Relaxed structures from a DFT study of Sn on Ru's site at the I2 stacking fault on (0001) in Ru (P63/mmc)

They can include metastable forms and reference structures, such as a clean host or a free molecule. Learned potentials proposed many of the starting structures, and made any amorphous part.

A guest at one site (Ru143Sn), relaxed in r2SCAN:
144
Lattice="8.1128 -4.6839 0 0 9.3679 0 -1.3521 -0.7807 25.6536" pbc="T T T"
Ru 6.763 -3.903 2.08
Ru 2.706 -1.56 2.078
Ru 5.411 -1.561 2.083
Ru 1.353 0.781 2.096
Ru 4.057 0.782 2.081
Ru 6.762 0.782 2.083
Ru 0.001 3.123 2.078
Ru 2.705 3.122 2.081
Ru 5.408 3.122 2.081
Ru 1.354 5.466 2.083
Ru 4.058 5.465 2.083
Ru 0.001 7.809 2.08
Ru 4.061 -2.342 4.212
Ru 6.763 -2.34 4.219
Ru 0.001 0.001 4.212
Ru 2.709 0.001 4.214
Ru 5.414 0.001 4.211
Ru 1.355 2.346 4.214
Ru 4.06 2.344 4.221
Ru 6.761 2.342 4.211
Ru 0.002 4.688 4.212
Ru 2.708 4.688 4.211
Ru 5.408 4.684 4.211
Ru 1.355 7.027 4.219
Ru 6.755 -3.901 6.338
Ru 2.705 -1.568 6.338
Ru 1.352 0.781 6.349
Ru 4.063 0.782 6.341
Ru -0.005 3.127 6.338
Ru 2.709 3.128 6.341
Ru -0.001 7.801 6.338
Ru 5.416 -1.565 6.359
Ru 6.761 0.781 6.35
Ru 5.402 3.119 6.357
Ru 1.352 5.473 6.359
Ru 4.057 5.465 6.35
Ru -0.018 -0.011 8.419
Ru 2.722 -0.01 8.421
Ru 1.353 2.363 8.421
Ru 4.059 -2.34 8.46
Ru 6.773 -2.347 8.476
Ru 5.411 0 8.459
Ru 4.048 2.337 8.474
Ru 6.762 2.344 8.459
Ru 0.003 4.686 8.46
Ru 2.705 4.686 8.459
Ru 5.411 4.684 8.459
Ru 1.354 7.039 8.476
Ru 6.655 -3.918 10.618
Ru 2.757 -1.646 10.618
Ru 5.401 -1.565 10.6
Ru 4.148 0.765 10.619
Ru 6.752 0.776 10.593
Ru 5.4 3.118 10.599
Ru -0.047 3.21 10.618
Ru 2.737 3.21 10.619
Ru 1.345 5.46 10.6
Ru 4.048 5.459 10.593
Ru -0.066 7.722 10.618
Sn 1.348 0.778 10.681
Ru 5.44 -3.106 12.846
Ru 4.046 -0.769 12.828
Ru 6.768 -0.801 12.843
Ru 5.392 1.576 12.841
Ru 1.358 3.889 12.828
Ru 4.061 3.882 12.841
Ru 6.784 3.917 12.83
Ru 0.03 6.265 12.846
Ru 2.69 6.262 12.843
Ru 1.359 -0.846 12.907
Ru -0.054 1.6 12.907
Ru 2.769 1.599 12.906
Ru 4.053 -2.343 14.979
Ru 6.749 -2.337 14.981
Ru -0.004 -0.003 14.983
Ru 2.707 -0.002 14.983
Ru 5.407 0.001 14.981
Ru 1.352 2.346 14.983
Ru 4.065 2.347 14.982
Ru 6.761 2.34 14.98
Ru -0.003 4.682 14.979
Ru 2.704 4.682 14.981
Ru 5.407 4.685 14.98
Ru 1.351 7.013 14.981
Ru 5.406 -3.123 17.093
Ru 1.351 -0.78 17.097
Ru 4.056 -0.781 17.086
Ru 6.76 -0.778 17.092
Ru 0 1.56 17.097
Ru 2.703 1.56 17.098
Ru 5.411 1.561 17.093
Ru 1.352 3.903 17.086
Ru 4.057 3.906 17.093
Ru 6.761 3.903 17.085
Ru -0.001 6.243 17.093
Ru 2.706 6.243 17.092
Ru 4.054 -2.343 19.23
Ru 6.757 -2.344 19.224
Ru -0.005 -0.003 19.229
Ru 2.703 -0.003 19.228
Ru 5.405 -0.003 19.231
Ru 1.349 2.342 19.228
Ru 4.054 2.34 19.222
Ru 6.758 2.342 19.229
Ru -0.002 4.683 19.23
Ru 2.7 4.683 19.231
Ru 5.407 4.681 19.229
Ru 1.349 7.023 19.224
Ru 5.408 -3.123 21.361
Ru 1.351 -0.781 21.359
Ru 4.056 -0.781 21.355
Ru 6.759 -0.782 21.358
Ru -0.001 1.561 21.359
Ru 2.704 1.561 21.36
Ru 5.406 1.56 21.357
Ru 1.351 3.903 21.355
Ru 4.054 3.902 21.357
Ru 6.76 3.903 21.356
Ru -0.001 6.245 21.361
Ru 2.703 6.245 21.358
Ru 4.055 -2.342 23.485
Ru 6.759 -2.342 23.481
Ru -0.003 -0.002 23.485
Ru 2.703 -0.001 23.483
Ru 5.406 -0.001 23.487
Ru 1.351 2.342 23.483
Ru 4.055 2.341 23.482
Ru 6.759 2.341 23.484
Ru -0.001 4.683 23.485
Ru 2.702 4.682 23.487
Ru 5.407 4.683 23.484
Ru 1.351 7.024 23.481
Ru 5.411 -3.122 25.612
Ru -1.349 -0.779 25.605
Ru 1.354 -0.779 25.607
Ru 4.058 -0.779 25.609
Ru 6.762 -0.78 25.61
Ru 0.002 1.562 25.607
Ru 2.706 1.562 25.612
Ru 5.411 1.562 25.611
Ru 1.354 3.904 25.609
Ru 4.058 3.905 25.611
Ru 0.002 6.247 25.612
Ru 2.706 6.246 25.61

A guest at one site (Ru143Sn), relaxed in r2SCAN:
144
Lattice="8.1128 -4.6839 0 0 9.3679 0 -1.3521 -0.7807 25.6536" pbc="T T T"
Ru 6.76 -3.902 2.082
Ru 2.704 -1.559 2.085
Ru 5.409 -1.56 2.076
Ru 1.355 0.782 2.082
Ru 4.059 0.783 2.075
Ru 6.762 0.781 2.074
Ru 0.002 3.121 2.085
Ru 2.707 3.124 2.075
Ru 5.412 3.125 2.086
Ru 1.354 5.465 2.076
Ru 4.057 5.466 2.074
Ru 0.001 7.806 2.082
Ru 4.058 -2.339 4.217
Ru 6.763 -2.327 4.199
Ru 0.003 0.002 4.226
Ru 2.718 -0.002 4.2
Ru 5.412 0.002 4.209
Ru 4.062 2.345 4.216
Ru 6.755 2.336 4.202
Ru 1.357 2.355 4.2
Ru 0.003 4.684 4.217
Ru 2.708 4.686 4.209
Ru 5.4 4.682 4.202
Ru 1.366 7.021 4.199
Ru 6.741 -3.891 6.291
Ru 2.702 -1.561 6.348
Ru 5.406 -1.557 6.346
Ru 1.376 0.794 6.294
Ru 4.061 0.781 6.346
Ru 6.76 0.777 6.348
Ru -0.001 3.121 6.348
Ru 2.707 3.126 6.346
Ru 5.411 3.124 6.35
Ru 1.355 5.46 6.346
Ru 4.053 5.465 6.348
Ru 0.001 7.783 6.291
Ru 4.06 -2.341 8.468
Ru 6.748 -2.293 8.473
Sn 0.001 0.001 8.536
Ru 2.756 -0.011 8.474
Ru 5.411 0.001 8.475
Ru 4.057 2.342 8.467
Ru 6.729 2.307 8.474
Ru 1.368 2.392 8.474
Ru 0.002 4.686 8.468
Ru 2.706 4.685 8.475
Ru 5.363 4.673 8.474
Ru 1.388 6.991 8.473
Ru 2.689 -1.566 10.605
Ru 5.393 -1.576 10.614
Ru 4.043 0.792 10.615
Ru 6.767 0.774 10.616
Ru -0.012 3.111 10.605
Ru 2.707 3.106 10.615
Ru 5.402 3.119 10.606
Ru 1.332 5.459 10.614
Ru 4.054 5.474 10.616
Ru 6.676 -3.86 10.711
Ru 1.427 0.824 10.712
Ru -0.005 7.711 10.711
Ru 5.412 -3.119 12.836
Ru 1.349 -0.77 12.84
Ru 0.007 1.553 12.84
Ru 2.708 1.564 12.831
Ru 6.778 3.913 12.843
Ru 0.005 6.246 12.836
Ru 4.075 -0.772 12.855
Ru 6.761 -0.768 12.852
Ru 5.417 1.556 12.853
Ru 1.369 3.915 12.855
Ru 4.055 3.913 12.853
Ru 2.715 6.239 12.852
Ru 4.047 -2.338 14.985
Ru 6.755 -2.343 14.985
Ru -0.001 -0.001 14.982
Ru 2.705 0 14.984
Ru 5.407 -0.001 14.974
Ru 1.353 2.342 14.984
Ru 4.061 2.344 14.986
Ru 6.76 2.339 14.984
Ru -0.001 4.674 14.985
Ru 2.702 4.683 14.974
Ru 5.406 4.685 14.984
Ru 1.349 7.022 14.985
Ru 5.407 -3.122 17.087
Ru 1.352 -0.782 17.089
Ru 4.056 -0.78 17.096
Ru 6.759 -0.781 17.094
Ru -0.001 1.562 17.089
Ru 2.705 1.562 17.085
Ru 5.409 1.56 17.093
Ru 1.352 3.902 17.096
Ru 4.055 3.904 17.093
Ru 6.758 3.902 17.09
Ru 0 6.244 17.087
Ru 2.703 6.244 17.094
Ru 4.053 -2.343 19.224
Ru 6.757 -2.346 19.228
Ru -0.005 -0.003 19.223
Ru 2.7 -0.001 19.224
Ru 5.405 -0.002 19.218
Ru 1.349 2.339 19.224
Ru 4.054 2.341 19.227
Ru 6.758 2.341 19.227
Ru -0.003 4.681 19.224
Ru 2.7 4.682 19.218
Ru 5.407 4.682 19.227
Ru 1.347 7.025 19.228
Ru 5.406 -3.122 21.353
Ru 1.351 -0.781 21.355
Ru 4.055 -0.781 21.357
Ru 6.759 -0.782 21.355
Ru -0.001 1.561 21.355
Ru 2.703 1.56 21.352
Ru 5.407 1.56 21.356
Ru 1.351 3.903 21.357
Ru 4.054 3.903 21.356
Ru 6.76 3.903 21.362
Ru -0.001 6.243 21.353
Ru 2.702 6.244 21.355
Ru 4.054 -2.343 23.481
Ru 6.758 -2.343 23.482
Ru -0.002 -0.001 23.477
Ru 2.703 -0.001 23.481
Ru 5.407 -0.002 23.479
Ru 1.351 2.341 23.481
Ru 4.055 2.341 23.482
Ru 6.759 2.342 23.478
Ru -0.002 4.682 23.481
Ru 2.702 4.683 23.479
Ru 5.408 4.683 23.478
Ru 1.349 7.024 23.482
Ru 5.412 -3.122 25.601
Ru -1.35 -0.779 25.618
Ru 1.353 -0.779 25.602
Ru 4.058 -0.78 25.607
Ru 6.762 -0.781 25.605
Ru 0.002 1.561 25.602
Ru 2.707 1.563 25.603
Ru 5.411 1.564 25.602
Ru 1.354 3.905 25.607
Ru 4.06 3.904 25.602
Ru 0.002 6.247 25.601
Ru 2.705 6.247 25.605

A guest at one site (Ru143Sn), relaxed in r2SCAN:
144
Lattice="8.1128 -4.6839 0 0 9.3679 0 -1.3521 -0.7807 25.6536" pbc="T T T"
Ru 6.751 -3.897 2.066
Ru 2.706 -1.573 2.065
Ru 5.412 -1.562 2.08
Ru 1.354 0.782 2.089
Ru 4.07 0.787 2.066
Ru 6.762 0.782 2.074
Ru -0.009 3.13 2.065
Ru 2.717 3.131 2.066
Ru 5.408 3.122 2.079
Ru 1.354 5.468 2.08
Ru 4.058 5.465 2.074
Ru 0.001 7.795 2.066
Ru -0.029 -0.017 4.148
Ru 2.739 -0.017 4.147
Ru 1.355 2.38 4.147
Ru 4.064 -2.341 4.208
Ru 6.764 -2.338 4.215
Ru 5.414 0 4.209
Ru 4.062 2.345 4.216
Ru 6.76 2.343 4.208
Ru 0.004 4.69 4.208
Ru 2.707 4.689 4.209
Ru 5.409 4.683 4.208
Ru 1.357 7.027 4.215
Sn 1.353 0.781 6.341
Ru 6.705 -3.894 6.36
Ru 2.723 -1.614 6.362
Ru 5.406 -1.561 6.363
Ru 4.111 0.79 6.361
Ru 6.761 0.78 6.365
Ru 5.41 3.124 6.365
Ru -0.036 3.165 6.362
Ru 2.739 3.165 6.361
Ru 1.351 5.462 6.363
Ru 4.056 5.465 6.365
Ru -0.02 7.753 6.36
Ru 4.063 -2.344 8.489
Ru 6.762 -2.341 8.483
Ru -0.024 -0.014 8.542
Ru 2.726 -0.012 8.545
Ru 5.414 -0.004 8.488
Ru 4.059 2.343 8.482
Ru 6.757 2.341 8.489
Ru 1.353 2.367 8.545
Ru 0.002 4.691 8.489
Ru 2.704 4.69 8.488
Ru 5.406 4.681 8.489
Ru 1.354 7.026 8.483
Ru 6.74 -3.916 10.633
Ru 2.709 -1.574 10.635
Ru 5.4 -1.564 10.611
Ru 1.341 0.774 10.598
Ru 4.065 0.767 10.632
Ru 6.75 0.774 10.621
Ru -0.009 3.133 10.635
Ru 2.696 3.137 10.632
Ru 5.401 3.118 10.616
Ru 1.345 5.459 10.611
Ru 4.045 5.458 10.621
Ru -0.021 7.795 10.633
Ru 4.06 -0.774 12.845
Ru 5.413 1.567 12.849
Ru 1.359 3.903 12.845
Ru 4.064 3.904 12.849
Ru 6.774 3.911 12.845
Ru 5.419 -3.118 12.851
Ru 1.36 -0.786 12.854
Ru 6.771 -0.777 12.85
Ru -0.001 1.571 12.854
Ru 2.722 1.572 12.856
Ru 0.009 6.252 12.851
Ru 2.712 6.253 12.85
Ru 4.055 -2.343 14.981
Ru 6.759 -2.343 14.978
Ru 0 0 14.979
Ru 2.702 -0.001 14.976
Ru 5.407 -0.001 14.981
Ru 1.351 2.341 14.976
Ru 4.055 2.341 14.978
Ru 6.759 2.34 14.98
Ru -0.002 4.683 14.981
Ru 2.703 4.683 14.981
Ru 5.407 4.683 14.98
Ru 1.35 7.025 14.978
Ru 5.408 -3.124 17.088
Ru 1.351 -0.78 17.088
Ru 4.056 -0.78 17.086
Ru 6.759 -0.78 17.087
Ru 0 1.56 17.088
Ru 2.703 1.561 17.088
Ru 5.409 1.56 17.086
Ru 1.352 3.903 17.086
Ru 4.055 3.904 17.086
Ru 6.762 3.904 17.086
Ru -0.001 6.246 17.088
Ru 2.704 6.244 17.087
Ru 4.054 -2.343 19.222
Ru 6.758 -2.343 19.22
Ru -0.004 -0.003 19.228
Ru 2.702 -0.002 19.221
Ru 5.404 -0.003 19.223
Ru 1.35 2.341 19.221
Ru 4.054 2.341 19.219
Ru 6.757 2.341 19.222
Ru -0.002 4.682 19.222
Ru 2.7 4.682 19.223
Ru 5.406 4.682 19.222
Ru 1.35 7.024 19.22
Ru 1.351 -0.781 21.349
Ru -0.001 1.56 21.349
Ru 5.407 -3.123 21.352
Ru 4.055 -0.781 21.351
Ru 6.759 -0.781 21.351
Ru 2.704 1.561 21.352
Ru 5.407 1.561 21.351
Ru 1.351 3.903 21.351
Ru 4.055 3.903 21.351
Ru 6.76 3.903 21.35
Ru -0.001 6.244 21.352
Ru 2.703 6.244 21.351
Ru 4.055 -2.343 23.476
Ru 6.758 -2.344 23.472
Ru -0.001 0 23.488
Ru 2.701 -0.001 23.473
Ru 5.407 -0.001 23.477
Ru 1.35 2.34 23.473
Ru 4.054 2.341 23.475
Ru 6.76 2.342 23.473
Ru -0.002 4.684 23.476
Ru 2.703 4.683 23.477
Ru 5.408 4.683 23.473
Ru 1.349 7.025 23.472
Ru 5.412 -3.121 25.606
Ru 1.356 -0.781 25.603
Ru 4.06 -0.78 25.6
Ru 6.762 -0.778 25.6
Ru 0.002 1.565 25.603
Ru 2.706 1.562 25.606
Ru 5.41 1.562 25.6
Ru 1.355 3.906 25.6
Ru 4.057 3.904 25.6
Ru 6.762 3.904 25.603
Ru 0.003 6.247 25.606
Ru 2.707 6.245 25.6

A guest at one site (Ru143Sn), relaxed in r2SCAN:
144
Lattice="8.1128 -4.6839 0 0 9.3679 0 -1.3521 -0.7807 25.6536" pbc="T T T"
Ru 6.706 -3.892 2.089
Ru 2.724 -1.614 2.089
Ru 5.406 -1.559 2.089
Sn 1.354 0.782 2.095
Ru 4.113 0.791 2.089
Ru 6.762 0.781 2.089
Ru 5.413 3.125 2.088
Ru -0.036 3.167 2.089
Ru 2.742 3.166 2.089
Ru 1.353 5.461 2.089
Ru 4.058 5.465 2.089
Ru -0.018 7.753 2.089
Ru 4.063 -2.341 4.237
Ru 6.765 -2.339 4.229
Ru 5.414 -0.001 4.237
Ru 4.06 2.344 4.229
Ru 6.761 2.343 4.237
Ru 0.004 4.689 4.237
Ru 2.706 4.689 4.237
Ru 5.41 4.683 4.237
Ru 1.356 7.028 4.229
Ru -0.029 -0.017 4.298
Ru 2.738 -0.016 4.299
Ru 1.355 2.379 4.299
Ru 6.751 -3.897 6.385
Ru 2.705 -1.573 6.387
Ru 5.412 -1.563 6.369
Ru 1.353 0.781 6.362
Ru 4.068 0.787 6.385
Ru 6.761 0.781 6.376
Ru -0.01 3.129 6.387
Ru 2.715 3.13 6.385
Ru 5.406 3.121 6.371
Ru 1.352 5.468 6.369
Ru 4.057 5.465 6.376
Ru 0 7.795 6.385
Ru 4.06 -2.342 8.488
Ru 6.762 -2.341 8.482
Ru 0 0 8.484
Ru 2.707 0.001 8.485
Ru 5.411 0 8.488
Ru 1.354 2.344 8.485
Ru 4.059 2.343 8.483
Ru 6.761 2.342 8.488
Ru 0.002 4.687 8.488
Ru 2.706 4.686 8.488
Ru 5.409 4.684 8.488
Ru 1.354 7.027 8.482
Ru 6.756 -3.913 10.62
Ru 2.698 -1.565 10.622
Ru 5.399 -1.563 10.617
Ru 1.343 0.775 10.6
Ru 4.05 0.772 10.62
Ru 6.751 0.775 10.614
Ru -0.006 3.119 10.622
Ru 2.693 3.122 10.62
Ru 5.402 3.119 10.62
Ru 1.346 5.457 10.617
Ru 4.047 5.459 10.614
Ru -0.011 7.807 10.62
Ru 5.421 -3.118 12.844
Ru 1.364 -0.781 12.842
Ru 4.064 -0.778 12.835
Ru 6.771 -0.78 12.839
Ru 0.005 1.571 12.842
Ru 2.714 1.567 12.844
Ru 5.412 1.569 12.838
Ru 1.358 3.908 12.835
Ru 4.065 3.903 12.838
Ru 6.768 3.907 12.836
Ru 0.01 6.253 12.844
Ru 2.71 6.254 12.839
Ru 4.055 -2.343 14.969
Ru 6.76 -2.343 14.969
Ru -0.002 -0.001 14.972
Ru 2.703 0 14.97
Ru 5.407 -0.001 14.971
Ru 1.351 2.341 14.97
Ru 4.054 2.341 14.969
Ru 6.76 2.341 14.969
Ru -0.001 4.683 14.969
Ru 2.702 4.683 14.971
Ru 5.407 4.684 14.969
Ru 1.351 7.026 14.969
Ru 5.408 -3.123 17.079
Ru 1.351 -0.78 17.076
Ru 4.056 -0.781 17.078
Ru 6.759 -0.78 17.078
Ru 0 1.56 17.076
Ru 2.703 1.561 17.08
Ru 5.409 1.56 17.078
Ru 1.352 3.903 17.078
Ru 4.055 3.904 17.078
Ru 6.762 3.904 17.075
Ru -0.001 6.245 17.079
Ru 2.704 6.244 17.078
Ru 4.054 -2.344 19.211
Ru 6.757 -2.345 19.208
Ru -0.003 -0.002 19.229
Ru 2.7 -0.002 19.21
Ru 5.406 -0.001 19.214
Ru 1.348 2.339 19.21
Ru 4.052 2.34 19.21
Ru 6.758 2.342 19.209
Ru -0.003 4.683 19.211
Ru 2.702 4.682 19.214
Ru 5.407 4.682 19.209
Ru 1.348 7.024 19.208
Ru 5.407 -3.123 21.349
Ru 1.353 -0.783 21.345
Ru 4.057 -0.781 21.34
Ru 6.758 -0.78 21.341
Ru -0.001 1.563 21.345
Ru 2.703 1.561 21.349
Ru 5.406 1.559 21.341
Ru 1.352 3.904 21.34
Ru 4.053 3.902 21.341
Ru 6.758 3.902 21.346
Ru -0.001 6.244 21.349
Ru 2.704 6.243 21.341
Ru 4.057 -2.344 23.477
Ru 6.748 -2.337 23.459
Ru -0.002 -0.001 23.481
Ru 2.714 0.004 23.461
Ru 5.406 -0.002 23.471
Ru 1.36 2.348 23.461
Ru 4.052 2.34 23.476
Ru 6.758 2.329 23.461
Ru -0.002 4.685 23.477
Ru 2.702 4.683 23.471
Ru 5.396 4.688 23.461
Ru 1.351 7.012 23.459
Ru 1.382 -0.797 25.54
Ru 0.001 1.595 25.54
Ru 6.734 3.888 25.541
Ru 2.71 -3.123 25.599
Ru 5.411 -3.121 25.606
Ru 4.061 -0.782 25.599
Ru 2.706 1.562 25.606
Ru 5.407 1.561 25.599
Ru -1.35 3.908 25.599
Ru 1.353 3.907 25.599
Ru 4.056 3.902 25.599
Ru 0.003 6.247 25.606

A guest at one site (Ru143Sn), relaxed in r2SCAN:
144
Lattice="8.1128 -4.6839 0 0 9.3679 0 -1.3521 -0.7807 25.6536" pbc="T T T"
Ru 2.706 -1.562 2.096
Ru 5.406 -1.56 2.103
Ru 4.06 0.785 2.103
Ru 6.764 0.779 2.103
Ru 0 3.124 2.096
Ru 2.71 3.123 2.103
Ru 5.409 3.123 2.095
Ru 1.352 5.462 2.103
Ru 4.056 5.468 2.103
Ru 6.733 -3.885 2.165
Ru 1.384 0.799 2.163
Ru 0.002 7.773 2.165
Ru 4.057 -2.339 4.23
Ru 6.763 -2.327 4.248
Ru 0.003 0.002 4.223
Ru 2.719 -0.004 4.246
Ru 5.412 0.002 4.236
Ru 4.062 2.345 4.233
Ru 6.753 2.336 4.246
Ru 1.356 2.356 4.246
Ru 0.003 4.682 4.23
Ru 2.708 4.686 4.236
Ru 5.399 4.68 4.246
Ru 1.366 7.02 4.248
Ru 6.759 -3.902 6.372
Ru 2.704 -1.561 6.369
Ru 5.407 -1.559 6.375
Ru 1.353 0.781 6.373
Ru 4.059 0.78 6.375
Ru 6.76 0.779 6.376
Ru 0.001 3.122 6.369
Ru 2.705 3.125 6.375
Ru 5.409 3.123 6.368
Ru 1.353 5.462 6.375
Ru 4.055 5.465 6.376
Ru 0 7.805 6.372
Ru 4.056 -2.341 8.483
Ru 6.762 -2.341 8.486
Ru 0.001 0.001 8.472
Ru 2.705 0 8.485
Ru 5.409 0 8.482
Ru 1.353 2.342 8.485
Ru 4.059 2.343 8.484
Ru 6.762 2.344 8.485
Ru 0.001 4.683 8.483
Ru 2.705 4.684 8.482
Ru 5.411 4.684 8.485
Ru 1.354 7.027 8.486
Ru 6.75 -3.905 10.614
Ru 2.694 -1.566 10.61
Ru 5.401 -1.567 10.611
Ru 1.345 0.777 10.616
Ru 4.047 0.777 10.611
Ru 6.754 0.777 10.613
Ru -0.01 3.116 10.61
Ru 2.697 3.116 10.611
Ru 5.398 3.117 10.61
Ru 1.343 5.461 10.611
Ru 4.05 5.46 10.613
Ru -0.007 7.798 10.614
Ru 5.415 -3.118 12.834
Ru 1.359 -0.774 12.835
Ru 4.067 -0.774 12.839
Ru 6.767 -0.772 12.837
Ru 0.009 1.564 12.835
Ru 2.708 1.564 12.832
Ru 5.418 1.564 12.836
Ru 1.364 3.909 12.839
Ru 4.063 3.911 12.836
Ru 6.773 3.911 12.846
Ru 0.007 6.248 12.834
Ru 2.715 6.247 12.837
Ru 4.055 -2.342 14.966
Ru 6.76 -2.343 14.966
Ru -0.003 -0.002 14.965
Ru 2.703 -0.001 14.966
Ru 5.407 -0.001 14.965
Ru 1.351 2.341 14.966
Ru 4.056 2.341 14.967
Ru 6.759 2.342 14.963
Ru -0.001 4.682 14.966
Ru 2.703 4.683 14.965
Ru 5.408 4.683 14.963
Ru 1.351 7.025 14.966
Ru 5.409 -3.123 17.07
Ru 1.351 -0.781 17.071
Ru 4.056 -0.781 17.075
Ru 6.76 -0.782 17.074
Ru -0.001 1.56 17.071
Ru 2.705 1.562 17.072
Ru 5.409 1.562 17.071
Ru 1.352 3.903 17.075
Ru 4.057 3.903 17.071
Ru 6.761 3.903 17.088
Ru 0 6.245 17.07
Ru 2.703 6.245 17.074
Ru 4.052 -2.343 19.208
Ru 6.758 -2.346 19.216
Ru -0.001 -0.001 19.212
Ru 2.702 -0.001 19.207
Ru 5.405 -0.003 19.207
Ru 1.35 2.341 19.207
Ru 4.055 2.341 19.216
Ru 6.758 2.338 19.211
Ru -0.003 4.681 19.208
Ru 2.7 4.682 19.207
Ru 5.403 4.683 19.211
Ru 1.348 7.025 19.216
Ru 5.406 -3.11 21.331
Ru 1.363 -0.787 21.332
Ru 4.055 -0.781 21.34
Ru 6.76 -0.784 21.348
Ru 0 1.574 21.332
Ru 2.705 1.561 21.347
Ru 5.397 1.552 21.333
Ru 1.351 3.903 21.34
Ru 4.043 3.898 21.333
Ru 0.009 6.237 21.331
Ru 2.701 6.246 21.348
Ru 6.759 3.902 21.353
Ru 0.027 0.015 23.411
Ru 6.76 2.31 23.41
Ru 5.38 4.699 23.41
Ru 4.051 -2.341 23.47
Ru 6.758 -2.344 23.477
Ru 2.705 0.001 23.47
Ru 5.407 -0.005 23.47
Ru 1.353 2.342 23.47
Ru 4.054 2.341 23.477
Ru -0.002 4.679 23.47
Ru 2.699 4.685 23.47
Ru 1.349 7.024 23.477
Ru 2.71 -3.122 25.613
Ru 5.392 -3.068 25.613
Sn -1.351 -0.78 25.618
Ru 1.41 -0.789 25.613
Ru 4.059 -0.779 25.614
Ru 5.376 1.52 25.613
Ru 0.022 1.616 25.613
Ru 2.704 1.561 25.612
Ru -1.349 3.908 25.613
Ru 1.354 3.905 25.614
Ru 4.005 3.895 25.613
Ru 0.039 6.204 25.613
